Relaxed structures from a DFT study of gaseous AuCl(NH3); name: amminechlorogold

They can include metastable forms and fragments. An ion may have rearranged or come apart. Learned potentials proposed many of the starting structures.

The neutral form of AuCl(NH3) (1 Au, 1 Cl, 3 H and 1 N atoms, singlet), relaxed in ωB97X-D3(BJ):
6
pbc="F F F"
Au -0.453 -0.531 0.983
Cl -1.297 -1.515 2.81
N 0.335 0.392 -0.726
H -0.284 0.272 -1.522
H 1.237 -0.005 -0.97
H 0.462 1.387 -0.575

The cation of AuCl(NH3) (1 Au, 1 Cl, 3 H and 1 N atoms, charge +1, doublet), relaxed in ωB97X-D3(BJ):
6
pbc="F F F"
Au -0.594 -0.563 0.894
Cl -1.654 -1.585 2.525
N 0.427 0.408 -0.644
H -0.069 0.313 -1.53
H 1.36 0.022 -0.781
H 0.53 1.405 -0.464

The anion of AuCl(NH3) (1 Au, 1 Cl, 3 H and 1 N atoms, charge -1, doublet), relaxed in ωB97X-D3(BJ):
6
pbc="F F F"
Au 0.397 -1.111 2.065
Cl -0.18 -2.389 0.084
N 0.012 1.035 -0.801
H -0.883 1.28 -0.388
H 0.685 1.164 -0.05
H -0.031 0.022 -0.91
